Relaxed structures from a DFT study of interstitial B at the (111) twin boundary in MnP-type NiSi

They can include metastable forms and reference structures, such as a clean host or a free molecule. Learned potentials proposed many of the starting structures, and made any amorphous part.

A periodic cell (BNi120Si120), relaxed in r2SCAN with the first 42 atoms held:
241
Lattice="10.3848 6.2326 0 -7.9396 6.2326 0 0 0 25.4229" pbc="T T T"
Ni 0.103 1.314 0
Ni -0.793 5.013 0
Ni 5.316 5.013 0
Ni -1.729 7.547 0
Ni 4.38 7.547 0
Ni 3.484 11.246 0
Si -4.029 7.242 1.133
Si 2.079 7.241 1.133
Si 8.188 7.241 1.133
Ni 2.18 2.553 1.3
Si -0.035 3.245 1.3
Si -2.482 4.264 1.333
Si 3.626 4.264 1.333
Ni 0.349 8.785 1.3
Ni 6.457 8.785 1.3
Si -1.867 9.478 1.3
Si 4.241 9.478 1.3
Si 1.794 10.497 1.333
Ni -4.705 5.041 1.553
Ni 1.403 5.041 1.553
Ni 7.512 5.041 1.553
Si -6.441 6.582 1.653
Si -0.333 6.581 1.653
Si 5.776 6.581 1.653
Si -6.441 6.582 23.769
Si -0.333 6.581 23.769
Si 5.776 6.581 23.769
Ni -4.705 5.041 23.87
Ni 1.403 5.041 23.87
Ni 7.512 5.041 23.87
Ni 2.18 2.553 24.123
Si -0.035 3.245 24.123
Si -2.482 4.264 24.09
Si 3.626 4.264 24.09
Ni 0.349 8.785 24.123
Ni 6.457 8.785 24.123
Si -1.867 9.478 24.123
Si 4.241 9.478 24.123
Si 1.794 10.497 24.09
Si -4.029 7.242 24.29
Si 2.079 7.241 24.29
Si 8.188 7.241 24.29
Ni -2.555 6.248 2.485
Ni 3.553 6.246 2.486
Ni 9.662 6.247 2.488
Ni -1.696 2.526 2.757
Ni -3.529 8.759 2.756
Ni 2.58 8.76 2.756
Si 2.138 2.177 3.504
Si 0.304 8.411 3.502
Si 6.414 8.409 3.503
Ni 0.425 3.695 3.675
Ni -1.409 9.929 3.673
Ni 4.702 9.929 3.673
Si -4.29 5.482 3.809
Si 1.817 5.48 3.809
Si 7.925 5.48 3.809
Si -1.826 4.498 3.884
Si 4.28 4.497 3.889
Si 2.451 10.731 3.89
Ni -6.522 6.243 4.004
Ni -0.415 6.243 3.999
Ni 5.693 6.242 4
Si -2.137 7.768 4.248
Si 3.973 7.77 4.247
Si -0.304 1.535 4.252
Ni -4.392 7.479 4.993
Ni 1.717 7.483 4.985
Ni 7.825 7.479 4.991
Ni -3.542 3.74 5.238
Ni 2.564 3.739 5.247
Ni 0.732 9.973 5.242
Si 0.31 3.433 5.963
Si -1.528 9.667 5.958
Si 4.585 9.673 5.96
Ni -1.4 4.966 6.168
Ni 4.705 4.961 6.174
Ni 2.876 11.202 6.178
Si -6.113 6.734 6.324
Si -0.008 6.737 6.311
Si 6.099 6.73 6.314
Si -3.66 5.729 6.394
Si 2.45 5.735 6.387
Si 8.556 5.73 6.394
Ni -0.43 1.263 6.542
Ni -2.265 7.496 6.536
Ni 3.846 7.501 6.535
Si -2.137 2.796 6.747
Si 2.137 9.03 6.747
Si 3.963 2.788 6.764
Ni 1.71 2.488 7.483
Ni -0.127 8.726 7.469
Ni 5.991 8.725 7.466
Ni -5.386 4.989 7.728
Ni 0.726 4.991 7.714
Ni 6.829 4.986 7.722
Si -1.541 4.704 8.447
Si 4.571 4.691 8.457
Si 2.745 10.941 8.467
Ni -3.26 6.221 8.706
Ni 2.854 6.23 8.693
Ni 8.963 6.223 8.708
Si -0.012 1.738 8.825
Si -1.85 7.968 8.819
Si 4.274 7.961 8.815
Si -5.493 6.977 8.943
Si 0.622 6.986 8.899
Si 6.733 6.986 8.904
Ni -2.259 2.534 9.034
Ni 2.019 8.77 9.03
Ni 3.834 2.524 9.065
Si -3.968 4.055 9.206
Si 2.143 4.076 9.205
Si 0.305 10.285 9.204
Ni -0.148 3.742 9.938
Ni 4.134 9.928 9.941
Ni 5.96 3.702 9.953
Ni -1.117 6.223 10.22
Ni 4.996 6.212 10.208
Ni -7.235 6.222 10.285
Si 2.777 5.916 11.047
Si 8.833 5.869 11.035
Si -3.33 5.893 11.053
Ni 1.033 7.441 11.157
Ni 7.154 7.43 11.173
Si 0.648 2.08 11.304
Ni -5.154 7.4 11.314
Si -1.787 2.978 11.419
Si 4.305 2.982 11.42
Ni -4.001 3.664 11.416
Ni 2.113 3.732 11.418
Si -1.189 8.205 11.373
Si 4.923 8.181 11.368
Si 2.471 9.232 11.404
Ni 0.259 9.917 11.414
Si -5.706 5.141 11.553
Si 6.446 5.219 11.582
Si 0.364 5.251 11.58
Ni -0.899 1.17 12.711
Ni -1.932 4.912 12.711
Ni 4.164 4.924 12.711
B -6.729 6.693 12.71
Ni -2.864 7.443 12.711
Ni 3.23 7.476 12.712
Ni 2.366 11.225 12.711
Si 6.447 5.22 13.841
Si 0.363 5.251 13.843
Si -5.705 5.142 13.869
Si -1.788 2.978 14.004
Si 4.304 2.981 14.003
Ni -4.002 3.663 14.005
Ni 2.112 3.732 14.004
Si -1.189 8.204 14.05
Si 2.47 9.232 14.019
Ni 0.258 9.916 14.009
Si 0.649 2.078 14.118
Ni -5.154 7.399 14.108
Si 4.923 8.181 14.054
Ni 1.033 7.441 14.266
Ni 7.154 7.43 14.25
Si -3.331 5.892 14.369
Si 2.777 5.916 14.376
Si 8.833 5.87 14.387
Ni -7.235 6.222 15.139
Ni -1.118 6.222 15.204
Ni 4.996 6.211 15.215
Ni -0.148 3.74 15.484
Ni 5.96 3.701 15.469
Ni 4.134 9.928 15.482
Si -3.967 4.054 16.216
Si 2.143 4.075 16.216
Si 0.305 10.284 16.218
Ni -2.258 2.534 16.387
Ni 3.834 2.524 16.357
Ni 2.019 8.77 16.392
Si -5.492 6.976 16.479
Si 0.623 6.986 16.523
Si 6.734 6.986 16.519
Si -0.012 1.737 16.598
Si -1.85 7.967 16.605
Si 4.273 7.961 16.608
Ni -3.26 6.22 16.717
Ni 2.854 6.229 16.73
Ni 8.962 6.223 16.716
Si -1.54 4.703 16.976
Si 4.572 4.689 16.965
Si 2.745 10.94 16.956
Ni -5.384 4.989 17.695
Ni 0.727 4.991 17.709
Ni 6.83 4.985 17.701
Ni 1.71 2.486 17.94
Ni -0.126 8.725 17.954
Ni 5.991 8.724 17.957
Si -2.136 2.795 18.675
Si 3.964 2.787 18.659
Si 2.138 9.03 18.675
Ni -0.43 1.262 18.881
Ni -2.265 7.496 18.887
Ni 3.846 7.5 18.889
Si -3.66 5.728 19.028
Si 2.45 5.735 19.036
Si 8.556 5.73 19.029
Si -6.112 6.733 19.099
Si -0.008 6.737 19.112
Si 6.099 6.73 19.109
Ni 4.705 4.961 19.248
Ni 2.876 11.202 19.245
Ni -1.399 4.966 19.255
Si 0.31 3.433 19.46
Si -1.529 9.667 19.465
Si 4.584 9.673 19.463
Ni -3.542 3.74 20.184
Ni 2.565 3.738 20.176
Ni 0.732 9.973 20.181
Ni -4.393 7.478 20.43
Ni 1.716 7.482 20.438
Ni 7.825 7.478 20.432
Si -0.304 1.536 21.171
Si -2.137 7.768 21.175
Si 3.973 7.77 21.176
Ni -6.522 6.243 21.418
Ni -0.414 6.243 21.423
Ni 5.693 6.242 21.421
Si -1.825 4.498 21.538
Si 4.281 4.497 21.533
Si 2.452 10.731 21.533
Si -4.29 5.481 21.614
Si 1.817 5.48 21.615
Si 7.925 5.48 21.614
Ni 0.425 3.694 21.749
Ni -1.409 9.929 21.751
Ni 4.702 9.929 21.751
Si 2.137 2.176 21.919
Si 0.303 8.41 21.922
Si 6.413 8.408 21.921
Ni -1.696 2.526 22.666
Ni -3.529 8.76 22.666
Ni 2.58 8.761 22.667
Ni -2.554 6.247 22.937
Ni 3.553 6.246 22.936
Ni 9.662 6.247 22.934

A periodic cell (BNi120Si120), relaxed in r2SCAN with the first 42 atoms held:
241
Lattice="10.3848 6.2326 0 -7.9396 6.2326 0 0 0 25.4229" pbc="T T T"
Ni 0.103 1.314 0
Ni -0.793 5.013 0
Ni 5.316 5.013 0
Ni -1.729 7.547 0
Ni 4.38 7.547 0
Ni 3.484 11.246 0
Si -4.029 7.242 1.133
Si 2.079 7.241 1.133
Si 8.188 7.241 1.133
Ni 2.18 2.553 1.3
Si -0.035 3.245 1.3
Si -2.482 4.264 1.333
Si 3.626 4.264 1.333
Ni 0.349 8.785 1.3
Ni 6.457 8.785 1.3
Si -1.867 9.478 1.3
Si 4.241 9.478 1.3
Si 1.794 10.497 1.333
Ni -4.705 5.041 1.553
Ni 1.403 5.041 1.553
Ni 7.512 5.041 1.553
Si -6.441 6.582 1.653
Si -0.333 6.581 1.653
Si 5.776 6.581 1.653
Si -6.441 6.582 23.769
Si -0.333 6.581 23.769
Si 5.776 6.581 23.769
Ni -4.705 5.041 23.87
Ni 1.403 5.041 23.87
Ni 7.512 5.041 23.87
Ni 2.18 2.553 24.123
Si -0.035 3.245 24.123
Si -2.482 4.264 24.09
Si 3.626 4.264 24.09
Ni 0.349 8.785 24.123
Ni 6.457 8.785 24.123
Si -1.867 9.478 24.123
Si 4.241 9.478 24.123
Si 1.794 10.497 24.09
Si -4.029 7.242 24.29
Si 2.079 7.241 24.29
Si 8.188 7.241 24.29
Ni -2.554 6.246 2.485
Ni 3.556 6.247 2.485
Ni 9.666 6.25 2.482
Ni -1.695 2.527 2.756
Ni -3.528 8.76 2.753
Ni 2.584 8.758 2.756
Si 2.142 2.176 3.501
Si 0.314 8.405 3.499
Si 6.419 8.411 3.504
Ni 0.43 3.695 3.667
Ni -1.396 9.931 3.653
Ni 4.706 9.928 3.673
Si -4.284 5.477 3.807
Si 1.825 5.478 3.808
Si 7.933 5.485 3.805
Si -1.823 4.496 3.89
Si 4.289 4.498 3.886
Si 2.457 10.734 3.877
Ni -6.516 6.243 3.998
Ni -0.408 6.238 3.996
Ni 5.701 6.241 4
Si -0.302 1.537 4.247
Si -2.126 7.773 4.23
Si 3.978 7.766 4.247
Ni -4.383 7.475 4.982
Ni 1.726 7.478 4.986
Ni 7.827 7.482 4.991
Ni -3.539 3.742 5.249
Ni 2.572 3.739 5.238
Ni 0.747 9.975 5.228
Si -1.513 9.682 5.931
Si 0.307 3.441 5.951
Si 4.589 9.665 5.956
Ni -1.403 4.966 6.18
Ni 4.712 4.962 6.177
Ni 2.882 11.198 6.163
Si -6.112 6.735 6.296
Si 0.006 6.719 6.301
Si 6.103 6.733 6.311
Si -3.649 5.732 6.412
Si 2.457 5.726 6.399
Si 8.565 5.73 6.389
Ni -0.433 1.27 6.533
Ni -2.261 7.495 6.508
Ni 3.85 7.492 6.539
Si 3.981 2.795 6.741
Si 2.162 9.034 6.74
Si -2.133 2.801 6.757
Ni -0.079 8.738 7.421
Ni 1.715 2.499 7.455
Ni 5.992 8.72 7.469
Ni -5.371 4.982 7.717
Ni 0.728 4.981 7.72
Ni 6.836 4.979 7.715
Si -1.529 4.722 8.481
Si 4.582 4.69 8.464
Si 2.752 10.926 8.453
Ni 2.848 6.208 8.729
Ni 8.966 6.225 8.695
Si -1.773 7.997 8.681
Si -0.015 1.753 8.819
Ni -3.27 6.263 8.802
Si -5.543 6.988 8.83
Si 4.273 7.949 8.819
Si 0.61 6.983 8.892
Si 6.737 6.977 8.899
Ni -2.257 2.539 9.04
Ni 3.876 2.507 9.042
Ni 2.029 8.767 9.027
Si -3.975 4.04 9.214
Si 2.127 4.04 9.217
Si 0.311 10.287 9.191
Ni 4.143 9.924 9.944
Ni 5.943 3.649 9.999
Ni -0.161 3.716 9.976
Ni -7.206 6.226 10.208
Ni 5.002 6.192 10.218
Ni -1.185 6.306 10.274
B -2.866 7.727 10.481
Si 8.9 5.903 11.042
Si -3.368 5.717 11.147
Si 2.778 5.876 11.076
Ni -4.979 7.401 11.066
Ni 1.068 7.427 11.116
Ni 7.142 7.407 11.157
Si 0.652 1.945 11.383
Si -1.808 2.965 11.433
Ni -4.047 3.612 11.429
Ni 2.015 3.696 11.424
Si 4.898 8.157 11.374
Si 2.501 9.222 11.411
Ni 0.304 9.951 11.389
Si 4.185 3.146 11.48
Si -5.795 5.197 11.592
Si 6.486 5.212 11.584
Si 0.319 5.264 11.589
Si -1.023 8.231 11.569
Ni -2.877 7.463 12.642
Ni -1.034 1.205 12.723
Ni 3.221 7.45 12.729
Ni 2.335 11.145 12.722
Ni -1.932 4.904 12.76
Ni 4.173 4.968 12.792
Si -5.738 5.23 13.856
Si 0.361 5.217 13.855
Si 6.47 5.235 13.853
Si -1.793 2.966 14.035
Si 4.302 2.981 14.04
Ni -4.011 3.679 14.019
Ni 2.09 3.682 14.03
Si 4.923 8.203 14.048
Si 2.466 9.218 14.024
Ni 0.244 9.903 14.006
Si 0.652 1.968 14.051
Si -1.207 8.178 14.091
Ni -5.064 7.423 14.296
Ni 1.028 7.422 14.285
Ni 7.144 7.421 14.28
Si -3.323 5.9 14.362
Si 2.755 5.893 14.402
Si 8.877 5.873 14.373
Ni -7.226 6.213 15.204
Ni -1.108 6.202 15.229
Ni 4.991 6.218 15.207
Ni -0.138 3.7 15.484
Ni 5.969 3.694 15.471
Ni 4.136 9.938 15.47
Si -3.975 4.047 16.223
Si 2.137 4.053 16.233
Si 0.307 10.28 16.214
Ni -2.26 2.53 16.394
Ni 3.848 2.529 16.401
Ni 2.02 8.763 16.396
Si -5.493 6.979 16.536
Si 0.627 6.98 16.541
Si 6.729 6.98 16.531
Si -0.011 1.726 16.606
Si -1.845 7.957 16.619
Si 4.27 7.968 16.607
Ni -3.262 6.218 16.715
Ni 2.858 6.221 16.733
Ni 8.961 6.214 16.718
Si -1.538 4.687 16.975
Si 4.578 4.691 16.968
Si 2.745 10.923 16.966
Ni -5.383 4.981 17.709
Ni 0.725 4.981 17.716
Ni 6.834 4.977 17.703
Ni 1.704 2.487 17.963
Ni -0.125 8.723 17.959
Ni 5.986 8.719 17.965
Si -2.14 2.794 18.679
Si 3.966 2.795 18.682
Si 2.136 9.026 18.679
Ni -0.435 1.262 18.891
Ni -2.268 7.495 18.894
Ni 3.843 7.497 18.892
Si -3.659 5.728 19.033
Si 2.449 5.731 19.039
Si 8.557 5.728 19.03
Si -6.119 6.729 19.115
Si -0.011 6.732 19.115
Si 6.098 6.727 19.111
Ni -1.405 4.965 19.258
Ni 4.705 4.964 19.255
Ni 2.873 11.196 19.253
Si 0.301 3.433 19.473
Si -1.528 9.668 19.47
Si 4.58 9.666 19.471
Ni -3.545 3.738 20.187
Ni 2.561 3.74 20.187
Ni 0.731 9.972 20.185
Ni -4.395 7.477 20.437
Ni 1.715 7.479 20.439
Ni 7.821 7.476 20.434
Si -0.307 1.534 21.178
Si -2.138 7.768 21.179
Si 3.971 7.769 21.178
Ni -6.524 6.241 21.424
Ni -0.416 6.243 21.424
Ni 5.692 6.241 21.423
Si -1.827 4.498 21.539
Si 4.281 4.498 21.538
Si 2.45 10.73 21.537
Si -4.292 5.48 21.617
Si 1.816 5.48 21.619
Si 7.924 5.48 21.616
Ni 0.423 3.694 21.757
Ni -1.408 9.928 21.755
Ni 4.7 9.928 21.756
Si 2.134 2.175 21.923
Si 0.303 8.409 21.923
Si 6.411 8.406 21.923
Ni -1.699 2.527 22.668
Ni -3.53 8.759 22.668
Ni 2.578 8.759 22.668
Ni -2.555 6.247 22.939
Ni 3.554 6.247 22.939
Ni 9.661 6.246 22.938

A periodic cell (BNi120Si120), relaxed in r2SCAN with the first 42 atoms held:
241
Lattice="10.3848 6.2326 0 -7.9396 6.2326 0 0 0 25.4229" pbc="T T T"
Ni 0.103 1.314 0
Ni -0.793 5.013 0
Ni 5.316 5.013 0
Ni -1.729 7.547 0
Ni 4.38 7.547 0
Ni 3.484 11.246 0
Si -4.029 7.242 1.133
Si 2.079 7.241 1.133
Si 8.188 7.241 1.133
Ni 2.18 2.553 1.3
Si -0.035 3.245 1.3
Si -2.482 4.264 1.333
Si 3.626 4.264 1.333
Ni 0.349 8.785 1.3
Ni 6.457 8.785 1.3
Si -1.867 9.478 1.3
Si 4.241 9.478 1.3
Si 1.794 10.497 1.333
Ni -4.705 5.041 1.553
Ni 1.403 5.041 1.553
Ni 7.512 5.041 1.553
Si -6.441 6.582 1.653
Si -0.333 6.581 1.653
Si 5.776 6.581 1.653
Si -6.441 6.582 23.769
Si -0.333 6.581 23.769
Si 5.776 6.581 23.769
Ni -4.705 5.041 23.87
Ni 1.403 5.041 23.87
Ni 7.512 5.041 23.87
Ni 2.18 2.553 24.123
Si -0.035 3.245 24.123
Si -2.482 4.264 24.09
Si 3.626 4.264 24.09
Ni 0.349 8.785 24.123
Ni 6.457 8.785 24.123
Si -1.867 9.478 24.123
Si 4.241 9.478 24.123
Si 1.794 10.497 24.09
Si -4.029 7.242 24.29
Si 2.079 7.241 24.29
Si 8.188 7.241 24.29
Ni -2.549 6.25 2.479
Ni 3.556 6.247 2.483
Ni 9.665 6.249 2.482
Ni -1.696 2.53 2.754
Ni -3.524 8.761 2.755
Ni 2.583 8.761 2.753
Si 2.148 2.185 3.505
Si 0.306 8.415 3.497
Si 6.42 8.408 3.502
Ni 0.433 3.701 3.675
Ni -1.405 9.934 3.671
Ni 4.711 9.933 3.662
Si -4.282 5.485 3.803
Si 1.822 5.489 3.805
Si 7.931 5.483 3.806
Si -1.817 4.504 3.882
Si 4.285 4.5 3.886
Si 2.46 10.734 3.882
Ni -6.516 6.25 4.001
Ni -0.408 6.248 3.998
Ni 5.699 6.244 4.001
Si -0.296 1.543 4.229
Si -2.128 7.774 4.244
Si 3.98 7.772 4.242
Ni -4.377 7.485 4.985
Ni 1.727 7.497 4.976
Ni 7.837 7.482 4.99
Ni -3.528 3.741 5.233
Ni 0.744 9.975 5.234
Ni 2.572 3.748 5.25
Si 4.592 9.665 5.936
Si 0.32 3.437 5.96
Si -1.518 9.678 5.955
Ni -1.385 4.969 6.17
Ni 4.716 4.974 6.17
Ni 2.885 11.204 6.167
Si 6.113 6.736 6.311
Si -6.102 6.751 6.315
Si -0.002 6.76 6.3
Si -3.632 5.736 6.37
Si 8.565 5.725 6.383
Si 2.463 5.76 6.369
Ni -0.412 1.256 6.507
Ni -2.249 7.51 6.533
Ni 3.861 7.516 6.534
Si 2.151 9.043 6.75
Si -2.124 2.8 6.75
Si 3.973 2.8 6.756
Ni 1.699 2.514 7.539
Ni -0.111 8.747 7.464
Ni 6.012 8.729 7.455
Ni -5.364 4.948 7.681
Ni 0.728 5.021 7.69
Ni 6.851 4.993 7.725
Si -1.496 4.684 8.464
Si 4.611 4.735 8.457
Si 2.759 10.954 8.47
Si -0.154 1.746 8.723
Ni -3.191 6.22 8.699
Ni 8.951 6.204 8.724
Ni 2.886 6.303 8.682
Si -5.364 6.871 8.81
Si -1.832 7.999 8.817
Si 4.305 8.014 8.828
Si 0.638 7.018 8.889
Si 6.726 6.992 8.907
Ni 2.041 8.79 9.038
Ni -2.27 2.551 9.072
Ni 3.807 2.57 9.064
Si 2.206 4.231 9.138
Si -3.969 4.065 9.204
Si 0.313 10.281 9.224
B 1.603 2.213 9.774
Ni -0.068 3.674 9.936
Ni 5.977 3.722 9.96
Ni 4.148 9.971 9.966
Ni -1.083 6.234 10.211
Ni -7.181 6.318 10.201
Ni 5.007 6.25 10.244
Si -3.313 5.895 11.047
Si 2.784 5.901 11.05
Si 8.909 5.887 11.068
Ni -5.061 7.462 11.095
Ni 1.044 7.428 11.159
Ni 7.157 7.435 11.17
Ni 2.111 3.662 11.302
Si -1.775 2.999 11.418
Si 4.361 3.014 11.444
Ni -4.001 3.707 11.406
Si -1.175 8.206 11.385
Si 4.935 8.23 11.402
Si 2.483 9.238 11.42
Ni 0.271 9.924 11.43
Si 0.364 5.219 11.581
Si 6.476 5.239 11.592
Si -5.758 5.251 11.589
Si 0.678 1.978 11.665
Ni -1.953 4.922 12.725
Ni 4.157 4.923 12.725
Ni -2.892 7.455 12.71
Ni 3.229 7.453 12.712
Ni -1.078 1.207 12.752
Ni 2.318 11.149 12.761
Si 0.321 5.232 13.843
Ni 2.041 3.67 13.939
Si -5.772 5.221 13.854
Si 6.453 5.218 13.854
Si -1.839 2.996 14.033
Si 4.276 2.986 14.033
Ni -4.047 3.675 14.012
Si 2.454 9.207 14.024
Ni 0.235 9.901 14.027
Si -1.208 8.19 14.057
Si 4.904 8.19 14.061
Si 0.605 1.944 14.163
Ni -5.091 7.42 14.29
Ni 1.018 7.417 14.274
Ni 7.127 7.418 14.277
Si -3.358 5.881 14.369
Si 2.748 5.872 14.358
Si 8.86 5.869 14.399
Ni -7.234 6.189 15.242
Ni -1.137 6.21 15.21
Ni 4.975 6.205 15.205
Ni -0.161 3.703 15.478
Ni 5.949 3.696 15.474
Ni 4.121 9.927 15.475
Si -3.988 4.047 16.218
Si 2.123 4.035 16.178
Si 0.286 10.272 16.229
Ni -2.282 2.527 16.4
Ni 3.843 2.523 16.402
Ni 2.002 8.755 16.392
Si -5.494 6.978 16.54
Si 0.607 6.973 16.527
Si 6.714 6.971 16.527
Si -0.038 1.728 16.637
Si -1.851 7.958 16.61
Si 4.249 7.952 16.605
Ni -3.267 6.213 16.72
Ni 2.836 6.203 16.704
Ni 8.945 6.207 16.736
Si -1.55 4.687 16.974
Si 4.559 4.684 16.967
Si 2.727 10.906 16.98
Ni -5.395 4.978 17.708
Ni 0.718 4.97 17.692
Ni 6.819 4.977 17.711
Ni 1.7 2.487 17.956
Ni -0.134 8.712 17.966
Ni 5.97 8.714 17.957
Si -2.153 2.788 18.681
Si 3.96 2.789 18.682
Si 2.125 9.019 18.679
Ni -0.444 1.256 18.902
Ni -2.275 7.491 18.892
Ni 3.832 7.489 18.888
Si -3.669 5.724 19.033
Si 2.439 5.72 19.022
Si 8.544 5.722 19.041
Si -6.126 6.728 19.114
Si -0.016 6.718 19.108
Si 6.088 6.727 19.114
Ni -1.412 4.958 19.255
Ni 4.694 4.96 19.252
Ni 2.864 11.191 19.259
Si 0.298 3.432 19.467
Si -1.536 9.664 19.473
Si 4.571 9.662 19.468
Ni -3.554 3.735 20.186
Ni 2.555 3.736 20.184
Ni 0.725 9.966 20.191
Ni -4.399 7.473 20.439
Ni 1.707 7.47 20.432
Ni 7.814 7.474 20.438
Si -0.311 1.535 21.182
Si -2.142 7.765 21.177
Si 3.964 7.763 21.175
Ni -6.528 6.24 21.425
Ni -0.419 6.238 21.423
Ni 5.688 6.239 21.425
Si -1.833 4.495 21.537
Si 4.277 4.494 21.535
Si 2.445 10.728 21.539
Si -4.297 5.476 21.617
Si 1.813 5.477 21.615
Si 7.92 5.477 21.619
Ni 0.419 3.694 21.754
Ni -1.411 9.923 21.758
Ni 4.694 9.924 21.753
Si 2.131 2.175 21.923
Si 0.3 8.402 21.923
Si 6.406 8.406 21.924
Ni -1.701 2.526 22.669
Ni -3.532 8.758 22.668
Ni 2.576 8.757 22.668
Ni -2.558 6.245 22.937
Ni 3.551 6.244 22.936
Ni 9.66 6.245 22.939
